Relaxed point defects in NpPd5Al2 (I4/mmm)

Each is one defect in a periodic cell, named by the atoms that it adds and removes. Nearby atoms may have rearranged, and its site needn't be the most stable one. Unless it was free, the lattice is the bulk crystal's, which may come from another functional.

One interstitial H atom (Al4HNp2Pd10), relaxed in r2SCAN with the lattice free:
17
Lattice="-4.1861 -0.0145 0.002 -10.4618 2.0497 7.5094 -20.8947 12.4764 15.0096" pbc="T T T"
Al -6.286 2.029 3.589
Pd -8.36 2.032 5.187
Pd -10.457 4.136 5.167
H -9.051 3.455 6.158
Pd -12.522 4.151 7.588
Pd -14.659 4.1 9.643
Pd -16.724 6.205 9.63
Al -16.725 8.298 11.128
Al -18.817 6.195 11.158
Pd -18.813 8.288 12.705
Pd -20.91 10.377 12.721
Np -20.905 8.287 14.921
Pd -23.011 10.335 14.916
Np -20.933 12.405 14.968
Pd -25.095 10.34 17.131
Pd -27.198 12.406 17.146
Al -29.283 12.415 18.732
